Relaxed structures: Imma Zn2SnO4(101) [spinel (111)] on P21/m V2O5(001)

2 cells of Zn2SnO4(101) on 3 of V2O5(001), with [1-1-1] along [100]; the film is strained by +2.5% and −1.2% in the plane and −0.5% along its normal. The learned potential PET-MAD placed the film on the substrate, for up to three pairs of terminations. DFT then relaxed up to 6 Å on each side of the interface, with the rest of the substrate held and the rest of the film rigid, and the same atoms of each slab alone.

The interface (170 O, 20 Sn, 36 V and 40 Zn atoms), relaxed in r2SCAN+rVV10:
266
Lattice="0 6.2482 0 -10.6471 0 0 0 0 60.48" pbc="T T F"
O -7.982 1.88 7.013
O -4.433 1.88 7.013
O -0.884 1.88 7.013
O -7.987 5.883 8.395
O -4.438 5.883 8.395
O -0.889 5.883 8.395
V -7.984 1.484 8.517
V -4.435 1.484 8.517
V -0.886 1.484 8.517
O -9.762 1.509 9.13
O -6.213 1.509 9.13
O -2.664 1.509 9.13
O -7.988 3.382 9.259
O -4.439 3.382 9.259
O -0.889 3.382 9.259
V -7.988 4.907 9.815
V -4.439 4.907 9.815
V -0.89 4.907 9.815
O -9.762 5.21 10.276
O -6.213 5.21 10.276
O -2.664 5.21 10.276
O -7.989 0.82 10.758
O -4.439 0.82 10.758
O -0.89 0.82 10.758
V -9.764 1.134 11.203
V -6.215 1.134 11.203
V -2.665 1.134 11.203
O -9.762 2.663 11.732
O -6.213 2.663 11.732
O -2.664 2.663 11.732
O -7.988 4.529 11.904
O -4.439 4.529 11.904
O -0.89 4.529 11.904
V -9.763 4.567 12.508
V -6.214 4.567 12.508
V -2.665 4.567 12.508
O -9.76 0.152 12.634
O -6.211 0.152 12.634
O -2.662 0.152 12.634
O -7.985 1.953 14.005
O -4.436 1.953 14.005
O -0.887 1.953 14.005
O -9.76 4.147 14.015
O -6.211 4.147 14.015
O -2.662 4.147 14.015
O -7.985 5.948 15.386
O -4.436 5.948 15.386
O -0.887 5.948 15.386
V -7.985 1.554 15.53
V -4.436 1.554 15.53
V -0.887 1.554 15.53
O -9.76 1.559 16.13
O -6.211 1.559 16.13
O -2.662 1.559 16.13
O -7.985 3.425 16.285
O -4.436 3.425 16.285
O -0.887 3.425 16.285
V -7.985 4.974 16.816
V -4.436 4.974 16.816
V -0.887 4.974 16.816
O -9.76 5.287 17.287
O -6.211 5.287 17.287
O -2.662 5.287 17.287
O -7.985 0.85 17.73
O -4.436 0.85 17.73
O -0.887 0.85 17.73
V -9.76 1.163 18.201
V -6.211 1.163 18.201
V -2.662 1.163 18.201
O -9.76 2.712 18.732
O -6.211 2.712 18.732
O -2.662 2.712 18.732
O -7.985 4.577 18.887
O -4.436 4.577 18.887
O -0.887 4.577 18.887
V -9.76 4.583 19.487
V -6.211 4.583 19.487
V -2.662 4.583 19.487
O -9.76 0.189 19.631
O -6.211 0.189 19.631
O -2.662 0.189 19.631
O -7.985 1.99 21.002
O -4.436 1.99 21.002
O -0.887 1.99 21.002
O -9.76 4.184 21.012
O -6.211 4.184 21.012
O -2.662 4.184 21.012
O -7.99 6.007 22.408
O -4.46 6.015 22.392
O -0.879 6.009 22.399
V -7.996 1.641 22.522
V -4.447 1.622 22.516
V -0.877 1.627 22.518
O -9.759 1.622 23.126
O -6.225 1.625 23.13
O -2.665 1.622 23.116
O -7.999 3.5 23.288
O -4.453 3.49 23.253
O -0.877 3.494 23.273
V -8.003 5.048 23.814
V -4.452 5.025 23.794
V -0.876 5.035 23.806
O -9.76 5.34 24.314
O -6.232 5.33 24.321
O -2.665 5.328 24.28
O -4.445 0.941 24.73
O -0.892 0.93 24.742
O -7.99 0.92 24.766
V -2.666 1.278 25.141
V -9.767 1.229 25.232
V -6.218 1.258 25.183
O -6.217 2.781 25.739
O -2.666 2.794 25.697
O -9.768 2.771 25.784
O -4.442 4.675 25.795
O -0.91 4.661 25.894
O -7.984 4.649 26.006
V -2.681 4.752 26.4
V -9.786 4.635 26.539
V -6.202 4.714 26.463
O -9.783 0.255 26.644
O -6.178 0.273 26.647
O -2.69 0.283 26.609
O -2.907 4.25 27.919
O -5.897 4.244 27.972
O -9.924 4.25 28.05
Zn -4.332 4.209 29.319
Zn -0.863 4.069 30.324
Zn -6.134 0.958 30.393
O -5.199 2.679 30.484
O -5.203 5.53 30.526
O -7.978 0.99 30.633
O -10.597 2.472 30.637
O -2.779 4.068 30.598
O -7.899 4.173 30.621
O -10.613 5.72 30.564
O -2.641 1.023 30.677
Zn -8.835 2.565 31.533
Sn -0.849 0.973 31.635
Sn -8.846 5.683 31.598
Sn -3.501 2.516 31.744
Sn -6.207 4.113 31.707
Zn -3.483 5.687 31.741
O -9.767 0.875 32.813
O -7.127 2.659 32.843
O -4.463 4.025 32.838
O -9.597 4.124 32.824
O -4.354 1.01 32.856
O -1.793 2.445 32.915
O -7.115 5.571 32.881
O -1.778 5.786 32.874
Zn -0.825 4.14 33.439
Zn -6.231 1.014 33.462
Zn -2.67 0.908 34.132
Zn -8.035 4.043 34.116
Zn -9.865 0.786 34.785
Zn -4.53 3.91 34.841
O -6.259 0.91 35.441
O -3.584 2.267 35.447
O -8.91 2.484 35.431
O -0.936 4.034 35.441
O -8.908 5.391 35.447
O -3.587 5.608 35.431
O -1.1 0.807 35.451
O -6.423 3.931 35.451
Sn -4.514 0.839 36.591
Sn -7.177 2.401 36.59
Zn -1.853 2.401 36.589
Sn -9.838 3.963 36.591
Zn -7.177 5.525 36.589
Sn -1.853 5.525 36.59
O -2.771 0.766 37.74
O -7.932 0.869 37.728
O -0.125 2.534 37.734
O -8.094 3.89 37.74
O -2.609 3.993 37.728
O -5.449 5.658 37.734
O -5.444 2.317 37.75
O -0.121 5.441 37.75
Zn -9.806 0.902 38.333
Zn -4.483 4.026 38.333
Zn -6.319 0.791 39.041
Zn -0.995 3.915 39.041
Zn -2.826 0.681 39.749
Zn -8.15 3.805 39.749
O -9.862 0.816 40.341
O -7.187 2.172 40.347
O -1.866 2.389 40.331
O -4.539 3.94 40.341
O -1.863 5.296 40.347
O -7.19 5.513 40.331
O -4.703 0.712 40.351
O -10.026 3.837 40.351
Sn -8.117 0.744 41.492
Zn -5.456 2.306 41.49
Sn -0.133 2.306 41.49
Sn -2.794 3.868 41.492
Sn -5.456 5.43 41.49
Zn -0.133 5.43 41.49
O -6.374 0.671 42.641
O -0.888 0.774 42.628
O -3.728 2.439 42.635
O -1.05 3.795 42.641
O -6.212 3.898 42.628
O -9.052 5.563 42.635
O -9.047 2.222 42.651
O -3.723 5.346 42.651
Zn -2.762 0.807 43.233
Zn -8.086 3.931 43.233
Zn -9.922 0.697 43.941
Zn -4.598 3.821 43.941
Zn -6.429 0.586 44.649
Zn -1.105 3.71 44.649
O -2.818 0.721 45.242
O -0.143 2.078 45.248
O -5.469 2.294 45.231
O -8.142 3.845 45.242
O -5.466 5.202 45.248
O -0.146 5.418 45.231
O -8.306 0.618 45.252
O -2.982 3.742 45.252
Sn -1.073 0.649 46.392
Zn -9.059 2.211 46.39
Sn -3.735 2.211 46.391
Sn -6.397 3.773 46.392
Sn -9.059 5.335 46.391
Zn -3.735 5.335 46.39
O -9.976 0.576 47.541
O -4.491 0.679 47.529
O -7.331 2.345 47.535
O -4.653 3.7 47.541
O -9.814 3.804 47.529
O -2.007 5.469 47.535
O -2.003 2.127 47.551
O -7.326 5.251 47.551
Zn -6.365 0.712 48.133
Zn -1.042 3.837 48.133
Zn -2.932 0.568 48.844
Zn -8.167 3.731 48.87
Zn -9.987 0.477 49.503
Zn -4.775 3.588 49.529
O -1.211 0.477 50.133
O -6.431 0.622 50.148
O -3.793 1.969 50.114
O -9.121 2.166 50.096
O -9.136 5.091 50.118
O -3.778 5.287 50.1
O -6.617 3.615 50.17
O -1.152 3.696 50.212
Zn -2.08 2.044 51.168
Sn -9.98 3.641 51.245
Sn -2.084 5.255 51.263
Sn -4.731 0.539 51.363
Sn -7.367 2.061 51.356
Zn -7.356 5.186 51.486
O -2.907 0.528 52.308
O -8.207 0.526 52.359
O -5.621 2.033 52.443
O -8.319 3.576 52.358
O -5.603 5.334 52.423
O -0.307 2.187 52.511
O -2.853 3.74 52.532
Zn -10.019 0.506 52.58
Zn -4.792 3.696 52.591
O -0.364 5.059 52.559
Zn -1.248 3.505 53.452

The strained slab of Imma Zn2SnO4(101) [spinel (111)] alone (80 O, 20 Sn and 40 Zn atoms), relaxed in r2SCAN+rVV10:
140
Lattice="0 6.2482 0 -10.6471 0 0 0 0 38.4" pbc="T T F"
Zn -4.343 4.249 7.212
O -5.225 2.696 8.145
Zn -0.812 4.052 8.13
Zn -6.2 0.994 8.152
O -2.75 4.01 8.166
O -5.28 5.551 8.188
O -10.618 5.715 8.234
O -8.024 0.966 8.312
O -10.636 2.415 8.259
O -7.91 4.168 8.322
O -2.69 0.979 8.375
Zn -8.875 2.558 9.197
Sn -0.865 0.959 9.312
Sn -8.865 5.682 9.315
Sn -3.51 2.496 9.431
Sn -6.254 4.107 9.451
Zn -3.515 5.699 9.524
O -9.8 0.884 10.509
O -4.385 1.026 10.548
O -4.442 4.049 10.485
O -9.626 4.144 10.508
O -1.808 2.463 10.576
O -7.107 2.654 10.559
O -7.12 5.586 10.584
O -1.792 5.781 10.562
Zn -6.253 1.022 11.198
Zn -0.816 4.158 11.171
Zn -2.653 0.935 11.85
Zn -8.078 4.018 11.823
Zn -9.859 0.787 12.497
Zn -4.542 3.924 12.574
O -6.259 0.925 13.149
O -8.91 2.499 13.139
O -0.936 4.049 13.149
O -3.587 5.623 13.139
O -1.1 0.822 13.159
O -3.584 2.282 13.155
O -6.423 3.946 13.159
O -8.908 5.406 13.155
Sn -4.514 0.853 14.299
Sn -7.177 2.415 14.298
Zn -1.853 2.415 14.297
Sn -9.838 3.977 14.299
Zn -7.177 5.54 14.297
Sn -1.853 5.539 14.298
O -2.771 0.78 15.448
O -7.932 0.884 15.436
O -0.125 2.549 15.442
O -8.094 3.905 15.448
O -2.609 4.008 15.436
O -5.449 5.673 15.442
O -5.444 2.331 15.458
O -0.121 5.455 15.458
Zn -9.806 0.917 16.041
Zn -4.483 4.041 16.041
Zn -6.319 0.806 16.749
Zn -0.995 3.93 16.749
Zn -2.826 0.695 17.457
Zn -8.15 3.82 17.457
O -9.862 0.83 18.049
O -1.866 2.404 18.039
O -4.539 3.954 18.049
O -7.19 5.528 18.039
O -4.703 0.727 18.059
O -7.187 2.187 18.055
O -10.026 3.851 18.059
O -1.863 5.311 18.055
Sn -8.117 0.758 19.2
Zn -5.456 2.321 19.198
Sn -0.133 2.321 19.198
Sn -2.794 3.882 19.2
Sn -5.456 5.445 19.198
Zn -0.133 5.445 19.198
O -6.374 0.686 20.348
O -0.888 0.789 20.336
O -3.728 2.454 20.343
O -1.05 3.81 20.348
O -6.212 3.913 20.336
O -9.052 5.578 20.343
O -9.047 2.236 20.359
O -3.723 5.361 20.359
Zn -2.762 0.822 20.941
Zn -8.086 3.946 20.941
Zn -9.922 0.711 21.649
Zn -4.598 3.835 21.649
Zn -6.429 0.601 22.357
Zn -1.105 3.725 22.357
O -2.818 0.735 22.95
O -5.469 2.309 22.939
O -8.142 3.859 22.95
O -0.146 5.433 22.939
O -8.306 0.632 22.959
O -0.143 2.092 22.956
O -2.982 3.756 22.959
O -5.466 5.216 22.956
Sn -1.073 0.663 24.1
Zn -9.059 2.226 24.098
Sn -3.735 2.226 24.098
Sn -6.397 3.788 24.1
Sn -9.059 5.35 24.098
Zn -3.735 5.35 24.098
O -9.976 0.591 25.249
O -4.491 0.694 25.236
O -7.331 2.359 25.243
O -4.653 3.715 25.249
O -9.814 3.818 25.236
O -2.007 5.483 25.243
O -2.003 2.142 25.259
O -7.326 5.266 25.259
Zn -6.365 0.727 25.841
Zn -1.042 3.851 25.841
Zn -2.932 0.582 26.552
Zn -8.167 3.746 26.578
Zn -9.987 0.492 27.211
Zn -4.775 3.603 27.236
O -1.211 0.491 27.841
O -3.793 1.984 27.822
O -9.121 2.18 27.804
O -9.136 5.105 27.825
O -3.778 5.302 27.808
O -6.431 0.636 27.855
O -6.617 3.629 27.877
O -1.152 3.711 27.919
Zn -2.08 2.058 28.876
Sn -9.98 3.656 28.952
Sn -2.084 5.27 28.971
Sn -4.731 0.554 29.071
Sn -7.367 2.076 29.064
Zn -7.356 5.201 29.194
O -2.907 0.542 30.015
O -8.207 0.541 30.067
O -8.319 3.59 30.066
O -5.603 5.349 30.131
O -5.621 2.047 30.151
O -0.307 2.202 30.219
O -2.853 3.755 30.239
Zn -10.019 0.521 30.287
Zn -4.792 3.711 30.298
O -0.364 5.074 30.267
Zn -1.248 3.519 31.16
